Relaxed structures: Fm-3m Au(100) on I4/mmm Ba3In2O6(001)

2 cells of Au(100) on 1 of Ba3In2O6(001), with [010] along [010]; the film is strained by +2.0% and +2.0% in the plane and −3.7% along its normal. The learned potential PET-MAD placed the film on the substrate, for up to three pairs of terminations. DFT then relaxed up to 6 Å on each side of the interface, with the rest of the substrate held and the rest of the film rigid, and the same atoms of each slab alone.

The strained slab of Fm-3m Au(100) alone (Au12), relaxed in r2SCAN+rVV10:
12
Lattice="4.1927 0 0 0 4.1927 0 0 0 23.04" pbc="T T F"
Au 0.006 0.008 6.603
Au 2.101 2.106 6.603
Au 2.101 0.009 8.567
Au 0.004 2.104 8.567
Au 0.004 0.008 10.534
Au 2.1 2.105 10.534
Au 2.1 0.007 12.513
Au 0.004 2.104 12.513
Au 0 0.002 14.515
Au 2.096 2.099 14.515
Au 2.098 0.003 16.473
Au 0.001 2.099 16.473
